Relaxed structures: amorphous Ti51Ta24Te25 oxide

A learned potential made each cell by melting and quenching, and DFT then relaxed it at 0 K.

A cell of the glass, with its volume free (O68Ta8Te8Ti16), relaxed in r2SCAN+rVV10:
100
Lattice="10.9962 0 0 0 10.9962 0 0 0 10.9962" pbc="T T T"
O 8.346 1.894 0.109
Ti 2.333 4.325 0.219
O 6.75 4.106 0.38
O 8.963 6.102 0.442
O 4.761 8.581 0.391
Ti 2.208 1.391 0.479
Ti 10.658 7.031 0.454
O 7.569 10.331 0.699
O 1.375 2.934 1.034
Ta 7.154 5.803 0.965
Ti 3.886 6.772 1.125
O 9.992 0.534 1.192
O 1.29 10.393 1.22
O 9.984 8.557 1.485
O 5.597 1.992 1.606
O 7.277 7.858 1.551
Ti 3.767 9.778 1.571
Te 8.131 0.838 1.7
O 2.934 5.128 1.715
O 5.367 6.21 1.887
O 3.253 0.741 1.994
O 2.898 8.149 1.976
O 0.16 6.336 2.096
Ti 10.915 9.979 2.349
O 5.433 10.038 2.361
O 7.547 5.352 2.861
Ti 8.338 8.523 2.859
Ta 4.408 1.875 3.038
O 9.036 10.229 3.052
O 4.666 3.763 3.41
O 0.748 8.806 3.538
O 2.542 2.582 3.65
Te 0.437 2.752 3.571
O 1.151 4.591 3.72
O 9.769 4.168 3.767
Ta 10.487 5.883 3.768
O 9.216 7.294 3.832
O 3.484 9.755 3.763
O 0.038 0.443 3.949
Ti 2.433 8.28 3.959
Ta 3.05 4.639 4.083
O 3.128 6.528 4.059
Ti 5.35 9.952 4.192
Te 6.279 5.404 4.253
O 7.112 9.038 4.257
O 5.205 0.835 4.391
O 8.46 1.381 4.477
O 6.843 3.773 4.966
Te 9.637 10.983 5.217
O 0.429 6.505 5.349
O 0.459 2.703 5.426
O 7.244 6.496 5.44
O 5.089 8.665 5.596
Ti 7.915 2.574 5.849
O 2.204 8.552 5.839
O 3.119 4.269 5.85
Ta 6.818 8.256 6.267
O 0.35 10.439 6.476
O 9.522 1.294 6.65
O 9.024 3.73 6.675
Te 0.646 7.903 6.65
O 7.062 10.086 6.85
Te 2.036 0.156 6.901
O 6.716 1.888 7.039
O 8.766 7.899 7.127
Ta 10.666 2.85 7.232
O 1.372 1.745 7.649
O 0.176 4.64 7.642
O 4.345 5.624 7.575
O 4.556 0.056 7.923
Te 3.872 3.844 7.94
O 1.712 6.907 7.851
O 6.31 7.398 7.882
Ta 6.578 0.394 8.206
O 2.093 10.072 8.499
Te 8.452 6.885 8.687
O 3.969 8.145 8.747
Ti 0.894 5.659 8.897
O 8.328 0.406 8.961
O 10.16 2.463 9.047
O 2.365 4.287 9.071
Ti 4.866 6.636 9.054
O 10.339 6.804 9.238
Ti 4.148 9.863 9.248
O 5.125 4.123 9.398
O 6.018 9.874 9.529
O 5.946 1.534 9.719
O 10.407 10.108 9.796
O 8.212 8.357 9.85
Ta 9.764 0.95 10.095
O 0.908 0.978 10.282
Ti 1.111 9.893 10.258
O 6.306 6.737 10.408
O 3.619 6.101 10.451
O 1.027 8.141 10.73
Ti 5.5 2.831 10.775
O 0.847 5.397 10.774
O 3.254 10.583 10.759
O 3.535 2.665 10.913
Ti 6.756 8.826 10.927

A cell of the glass, with its volume free (O70Ta8Te8Ti17), relaxed in r2SCAN+rVV10:
103
Lattice="11.0592 0 0 0 11.0592 0 0 0 11.0592" pbc="T T T"
Te 10.901 3.018 0.068
O 3.346 5.801 0.067
Ta 7.082 5.653 0.463
O 8.938 6.468 0.616
O 5.902 7.114 0.817
Te 2.685 9.249 1.138
O 7.658 0.679 1.193
O 3.642 2.082 1.211
O 9.707 8.821 1.186
O 7.949 4.091 1.278
O 10.753 11.051 1.292
O 10.687 4.178 1.539
O 5.605 4.65 1.737
Te 3.769 5.016 1.748
O 2.233 11.033 1.661
O 4.507 9.349 2.323
Ta 8.934 7.684 2.423
O 1.177 2.267 2.545
Ta 5.673 7.938 2.533
O 7.341 8.858 2.454
O 7.497 6.276 2.639
O 4.035 6.635 2.663
O 9.785 1.835 2.798
O 10.682 6.806 2.753
Ti 0.394 0.485 2.87
Ti 2.945 1.675 2.855
Te 8.083 0.863 2.981
Ti 7.387 4.196 2.985
O 7.04 2.39 3.222
Ta 10.755 3.617 3.398
O 3.904 2.891 3.771
O 9.072 4.264 3.807
Te 1.167 6.903 3.817
O 1.04 9.055 3.913
O 2.086 0.428 4.035
O 0.947 4.902 3.977
O 9.326 8.557 4.144
O 10.446 11.048 4.364
O 6.137 4.662 4.468
O 5.838 7.645 4.475
O 0.185 2.496 5.031
Ti 2.319 9.868 5.122
Ti 4.451 3.879 5.226
O 4.123 10.465 5.192
O 6.547 0.648 5.35
O 0.218 7.165 5.427
Ti 10.473 9.246 5.358
Ti 6.353 6.229 5.451
O 8.503 1.963 5.615
O 8.189 6.306 5.694
O 2.864 8.074 5.669
O 4.353 5.732 5.762
Ti 10.019 1.215 5.931
O 2.703 3.849 5.93
Te 5.775 10.011 5.918
O 1.063 10.18 6.344
O 5.372 2.892 6.377
O 10.49 4.62 6.393
Ti 9.79 6.432 6.46
O 9.471 10.553 6.484
Ta 1.155 3.23 6.674
Ta 6.93 1.758 6.931
Ti 3.868 7.181 6.864
O 9.858 8.295 6.974
O 1.824 1.579 7.233
O 5.934 6.678 7.259
O 4.801 8.861 7.378
O 5.555 0.107 7.479
O 10.41 2.268 7.507
O 7.927 3.531 7.5
Ti 9.574 3.937 7.961
O 8.022 0.711 8.141
O 9.489 5.922 8.228
O 7.518 9.022 8.166
Ti 9.229 9.754 8.2
Ti 1.443 0.096 8.332
O 1.125 4.263 8.275
O 2.969 6.451 8.28
O 2.807 10.009 8.462
O 6.083 2.317 8.727
Te 5.431 4.085 8.688
Ti 6.479 7.694 8.738
O 10.924 10.371 8.801
Ta 4.657 10.194 9.034
O 3.658 3.861 9.237
O 4.033 1.024 9.453
Ta 2.165 5.247 9.59
O 7.449 6.498 9.737
O 9.811 8.3 9.652
O 5.183 8.453 9.743
O 9.822 4.025 9.918
O 1.402 1 10.004
Ti 9.83 6.581 9.987
O 0.604 6.225 10.113
O 8.896 10.593 10.147
O 6.22 10.841 10.135
Te 7.632 0.958 10.209
O 6.131 4.371 10.396
O 1.549 3.7 10.825
Ti 3.017 1.043 10.856
O 3.703 10.22 10.931
O 1.18 9.187 10.98
Ti 10.518 9.822 10.956

A cell of the glass, with its volume free (O70Ta8Te8Ti17), relaxed in r2SCAN+rVV10:
103
Lattice="10.9329 0 0 0 10.9329 0 0 0 10.9329" pbc="T T T"
Ta 4.142 6.293 0.031
O 5.625 4.839 0.118
O 6.966 10.825 0.098
Te 4.669 3.124 0.239
O 8.393 5.289 0.246
Te 5.357 9.939 0.19
O 10.823 0.522 0.356
Ta 8.93 0.237 0.483
O 4.276 0.529 0.529
O 0.463 4.665 0.491
Te 8.912 7.733 0.483
O 2.244 6.857 0.714
O 3.354 4.427 0.821
Ti 9.49 3.925 0.915
O 1.866 2.184 1.068
O 1.864 9.584 1.125
O 8.755 2.153 1.203
O 7.325 8.159 1.391
O 4.879 7.179 1.453
Ti 1.331 0.423 1.558
Ti 1.677 3.762 1.905
O 6.385 1.317 2.198
O 5.216 9.763 2.152
O 8.876 10.437 2.205
O 4.281 2.647 2.494
O 10.707 3.643 2.534
O 8.113 4.162 2.49
Ti 4.66 0.636 2.605
O 0.415 7.54 2.733
Te 2.245 7.226 2.756
O 2.797 0.559 2.893
Ti 7.679 2.284 2.854
O 2.04 5.367 2.924
Ti 6.154 8.174 2.908
O 0.408 0.387 3.131
O 9.446 6.145 3.425
O 4.753 5.096 3.607
O 1.822 2.905 3.733
O 6.783 6.585 3.746
O 7.186 9.297 3.923
O 8.627 1.273 4.039
O 6.54 3.193 4.128
Ti 8.685 10.218 4.076
Te 4.627 3.347 4.218
Ta 8.071 5.151 4.174
O 4.739 7.978 4.202
O 4.902 0.692 4.405
Ti 1.654 0.965 4.371
Ti 0.137 3.602 4.354
Ti 10.573 7.27 4.536
O 9.906 8.929 4.492
O 1.71 7.547 4.906
O 9.195 3.666 4.965
Ta 5.132 6.396 5.128
O 2.461 10.244 5.119
O 0.1 1.913 5.225
O 0.516 5.223 5.183
O 6.643 5.135 5.721
O 3.426 5.719 5.673
O 9.016 6.363 5.731
O 2.909 1.623 5.919
Ti 9.188 1.824 5.898
Ta 4.162 0.003 6.091
O 8.642 0.009 6.068
O 6.009 10.202 6.175
Ti 1.792 8.833 6.353
O 0.11 7.512 6.52
Ta 1.718 5.806 6.581
O 7.702 2.595 6.92
O 5.29 7.147 6.865
O 7.969 8.433 6.939
O 0.631 10.218 6.94
O 4.911 3.556 7.111
O 2.216 4.024 7.116
O 3.558 9.372 7.095
Ti 6.628 4.017 7.277
Te 9.169 6.995 7.501
O 2.424 7.379 7.512
Te 7.266 10.105 7.533
O 10.027 2.004 7.57
O 4.52 0.971 7.667
Ta 3.275 2.549 7.697
O 7.756 5.601 8.006
O 0.372 5.405 8.19
Ti 4.49 8.005 8.223
O 1.765 1.53 8.439
Te 0.416 0.246 8.56
O 5.782 9.223 8.618
Ti 8.721 2.593 8.813
O 7.004 3.679 9.156
O 1.668 9.957 9.348
O 5.41 6.575 9.447
O 3.786 3.027 9.507
O 2.785 5.599 9.497
O 8.579 1.045 9.585
Ti 7.086 5.57 9.838
O 7.939 7.328 9.847
Ta 1.016 5.718 9.917
O 0.391 7.508 10.023
O 3.588 8.118 9.99
O 9.697 3.435 10.052
Ti 1.855 8.628 10.552
O 9.283 9.409 10.597

A cell of the glass, with its volume free (O68Ta8Te8Ti16), relaxed in r2SCAN+rVV10:
100
Lattice="10.8548 0 0 0 10.8548 0 0 0 10.8548" pbc="T T T"
O 8.973 9.384 0.085
O 6.13 2.649 0.338
O 8.447 4.473 0.258
Te 5.932 0.746 0.827
O 6.176 5.462 0.806
O 9.204 6.941 0.843
Ti 5.208 7.88 0.837
O 3.528 3.677 0.929
O 3.328 6.987 0.969
O 6.993 7.808 1.044
O 5.032 9.591 1.043
O 0.695 10.101 0.959
Ti 0.072 7.405 1.176
Ti 2.562 2.074 1.254
Ta 2.401 5.151 1.284
O 0.499 5.607 1.322
O 8.855 2.002 1.389
Ta 9.956 3.563 1.498
Ti 7.879 5.91 1.553
O 1.252 3.375 1.713
Ti 8.434 8.872 1.702
O 4.26 1.334 1.966
O 8.059 10.467 2.407
O 1.491 7.879 2.476
O 10.118 8.629 2.506
O 9.004 4.844 2.577
O 2.001 0.831 2.683
Ta 1.071 9.857 2.761
O 5.05 7.331 2.864
Ti 8.833 1.2 3.058
O 2.769 5.592 3.068
O 3.08 9.528 3.243
O 10.211 2.627 3.253
O 7.805 7.109 3.31
Ti 3.189 7.437 3.265
O 7.348 2.083 3.632
O 10.527 0.101 3.73
Ta 3.941 0.398 3.672
O 6.282 4.924 3.932
O 5.6 10.509 4.102
O 4.786 2.356 4.285
Te 1.112 2.888 4.408
Te 6.288 6.773 4.353
O 0.821 9.054 4.715
Ti 6.433 3.188 4.756
Te 10.602 7.003 4.887
O 8.496 0.002 5.013
O 0.218 4.441 5.038
O 3.348 7.324 5.042
O 3.125 0.778 5.313
O 9.452 8.413 5.64
Te 10.289 10.21 5.566
Ti 6.758 10.667 5.582
O 2.584 3.407 5.695
O 8.159 3.397 5.722
O 0.084 2.073 5.763
O 9.389 5.881 5.885
Ti 3.943 2.374 6.046
O 6.128 1.442 6.206
O 0.987 6.769 6.295
Ta 9.784 3.702 6.443
O 5.341 3.86 6.381
O 6.27 9.175 6.422
O 7.061 5.95 6.526
Ti 2.778 6.741 6.729
O 4.833 7.003 7.246
O 3.266 5.1 7.517
Ti 5.541 5.279 7.576
O 7.886 0.217 7.693
Te 8.519 6.397 7.709
O 9.74 2.29 7.815
O 3.597 1.824 7.862
O 9.456 4.788 8.054
Ti 5.498 8.573 8.062
O 4.375 10.039 8.14
O 1.199 3.457 8.235
O 2.483 7.74 8.167
Te 6.527 1.372 8.373
O 1.276 0.328 8.518
O 10.072 9.2 8.598
O 7.373 2.99 8.766
O 7.07 5.686 8.89
O 7.134 8.667 8.861
Te 2.861 3.99 9.027
Ta 3.205 0.353 9.073
Ta 0.126 2 9.151
O 5.046 4.483 9.206
Ti 8.486 9.9 9.239
O 4.634 7.836 9.817
O 10.066 0.484 9.906
Ti 0.438 9.86 9.861
Ti 2.733 7.698 9.959
O 2.482 9.588 10.005
O 7.127 0.386 10.072
O 2.327 5.562 10.068
Ta 6.709 4.189 10.315
O 4.522 0.823 10.364
O 2.03 1.626 10.44
O 0.776 7.879 10.422
O 10.568 3.172 10.529

A cell of the glass, with its volume free (O70Ta8Te8Ti17), relaxed in r2SCAN+rVV10:
103
Lattice="10.8659 0 0 0 10.8659 0 0 0 10.8659" pbc="T T T"
O 9.758 1.425 0.039
O 1.581 9.757 0.18
Ti 8.323 0.338 0.326
O 8.826 6.431 0.307
Ti 5.492 9.376 0.566
O 6.934 4.238 0.656
Ta 3.659 6.292 0.89
Ta 8.748 8.227 0.995
O 10.258 4.082 1.193
O 10.569 8.247 1.386
O 7.349 1.515 1.524
O 1.807 2.427 1.514
O 4.913 7.734 1.599
O 8.419 10.107 1.722
O 2.417 5.114 1.806
O 2.306 7.473 1.901
Ti 1.139 9.313 1.946
O 5.745 10.344 2.057
Te 7.562 3.376 2.183
Te 0.183 2.927 2.438
O 4.971 5.334 2.442
O 7.742 7.752 2.526
O 0.088 10.705 2.496
O 2.627 10.314 2.718
Ti 6.245 6.826 2.921
O 10.308 6.062 3.129
O 6.03 2.702 3.154
Ta 1.35 6.194 3.171
Ta 6.656 0.629 3.393
O 7.518 5.385 3.467
O 1.113 4.08 3.627
O 1.024 8.256 3.729
O 8.467 1.187 3.836
Te 4.204 4.246 3.845
Ti 10.147 0.472 3.972
Te 3.703 9.658 4.053
O 4.739 0.425 4.167
O 7.088 9.81 4.234
O 9.57 3.752 4.274
O 3.087 5.795 4.301
O 5.809 7.508 4.455
Ta 9.065 5.557 4.609
O 0.348 1.71 4.776
O 5.478 4.631 5.137
O 10.093 9.941 5.078
O 0.894 6.291 5.158
O 9.437 7.445 5.267
O 6.432 1.224 5.459
Te 0.21 8.378 5.552
Ti 0.14 3.327 5.692
Te 7.03 8.701 5.736
O 3.063 10.446 5.673
Ti 4.711 0.625 6.244
O 7.637 5.617 6.24
O 3.868 2.275 6.305
O 1.816 3.994 6.25
O 9.968 4.872 6.339
Ti 2.358 6.157 6.268
O 3.19 7.738 6.351
O 5.405 9.541 6.388
O 7.956 10.256 6.722
O 3.819 5.157 6.9
Ti 5.876 5.295 6.939
Ti 7.51 1.4 7.012
O 7.883 3.096 7.152
O 10.611 2.475 7.26
O 5.49 7.012 7.422
Te 3.218 3.484 7.586
Ti 4.107 8.731 7.655
O 10.42 8.922 7.713
Ti 8.729 4.826 7.752
O 5.943 1.137 7.875
O 1.491 6.277 7.92
O 3.93 10.758 8.119
O 5.186 3.835 8.182
O 7.738 8.155 8.343
Ta 8.902 9.622 8.36
O 8.827 0.803 8.53
O 2.383 8.938 8.536
O 6.964 5.353 8.733
O 9.676 5.988 8.755
O 0.834 0.587 8.975
Ta 10.368 2.037 9.127
Ti 6.371 7.239 9.288
O 5.014 8.512 9.265
O 9.21 3.648 9.361
Te 1.114 7.28 9.458
Ti 5.175 0.854 9.612
Ta 2.387 10.573 9.571
O 0.962 3.164 9.794
O 3.162 1.605 9.9
Ti 5.701 4.269 10.021
O 2.879 6.998 10.182
O 5.617 2.408 10.301
O 9.13 9.556 10.28
O 6.606 10.746 10.329
Ti 9.862 5.13 10.465
O 0.705 5.758 10.548
O 5.331 6.103 10.491
O 3.802 4.323 10.697
O 4.115 10.392 10.719
Ti 2.446 3.036 10.806
O 6.935 8.225 10.858

A cell of the glass, with its volume free (O70Ta8Te8Ti17), relaxed in r2SCAN+rVV10:
103
Lattice="11.1026 0 0 0 11.1026 0 0 0 11.1026" pbc="T T T"
Ti 3.274 2.509 0.149
O 8.265 8.331 0.146
O 5.133 7.797 0.236
O 0.845 5.486 0.308
Ti 1.456 7.462 0.287
O 8.819 1.393 0.381
Te 10.741 2.28 0.474
Ti 7.023 2.129 0.576
Te 5.246 6.112 1.023
O 2.792 1.125 1.168
Ti 2.961 10.41 1.174
O 7.583 3.639 1.38
O 3.343 3.874 1.395
O 9.626 6.298 1.581
O 6.997 6.325 1.743
O 6.498 0.861 1.943
Ta 8.361 7.904 1.903
O 1.23 10.164 1.915
O 1.568 7.144 2.024
Ti 0.207 5.651 2.101
O 9.848 9.018 2.428
O 10.186 4.116 2.457
Ti 8.509 4.843 2.455
O 7.076 9.171 2.459
O 4.004 10.078 2.533
O 5.309 3.537 3.028
O 10.374 0.523 3.118
O 1.613 4.778 3.169
Ta 3.364 3.969 3.283
Te 0.081 9.95 3.39
Te 7.138 10.906 3.385
O 3.819 5.831 3.711
O 8.511 6.55 3.697
O 7.972 3.721 3.922
O 0.144 6.666 3.9
O 2.738 2.265 3.975
O 2.688 8.321 4.009
Ti 2.109 6.623 4.139
O 5.801 10.063 4.441
Te 10.221 2.186 4.498
Ta 3.901 9.705 4.482
Ta 6.286 3.253 4.62
O 6.43 1.361 4.719
Ta 9.72 6.988 5.129
O 4.254 3.891 5.333
O 9.552 8.751 5.27
O 9.072 0.994 5.4
O 0.58 1.287 5.409
O 2.846 10.954 5.36
O 6.473 4.97 5.621
O 1.445 3.806 5.714
Te 2.276 2.076 5.83
O 9.896 3.639 5.876
O 2.564 6.295 5.942
Te 4.615 5.694 6.067
O 4.208 8.856 6.154
O 0.014 6.121 6.405
O 8.516 6.244 6.407
O 1.378 8.721 6.404
O 7.256 2.834 6.485
Ti 7.766 1.085 6.677
Ti 8.163 4.533 6.792
Ti 0.232 4.328 7.047
Te 6.615 8.691 7.248
Ti 2.728 9.742 7.199
O 6.917 10.568 7.171
Ti 1.258 7.265 7.44
O 4.605 4.963 7.8
O 0.913 2.707 7.905
O 1.584 11.08 7.93
O 4.25 10.736 7.987
O 8.8 1.299 8.112
O 9.618 4.333 8.112
O 5.354 2.193 8.303
O 7.128 4.801 8.308
O 8.113 8.254 8.254
O 1.351 5.351 8.415
O 10.947 7.758 8.433
O 2.762 8.311 8.451
O 5.505 8.527 8.764
Ti 1.324 1.375 9.003
Ta 5.539 3.864 9.186
Ta 4.962 0.579 9.38
O 3.11 1.335 9.631
Ti 8.651 4.513 9.643
O 9.429 10.013 9.629
Ti 8.718 0.486 9.749
Ta 9.494 8.057 9.66
O 3.618 3.947 9.831
O 6.861 0.409 9.975
O 7.295 3.123 9.994
Ti 2.05 4.948 10.026
O 8.909 6.225 9.96
Ti 4.047 8.512 9.978
O 10.863 1.076 10.083
O 2.923 6.56 10.383
O 5.844 5.227 10.615
O 1.411 2.974 10.65
O 9.932 3.702 10.721
O 4.396 10.322 10.704
O 5.168 2.225 10.921
O 10.931 8.054 10.98
O 2.502 8.977 11.068
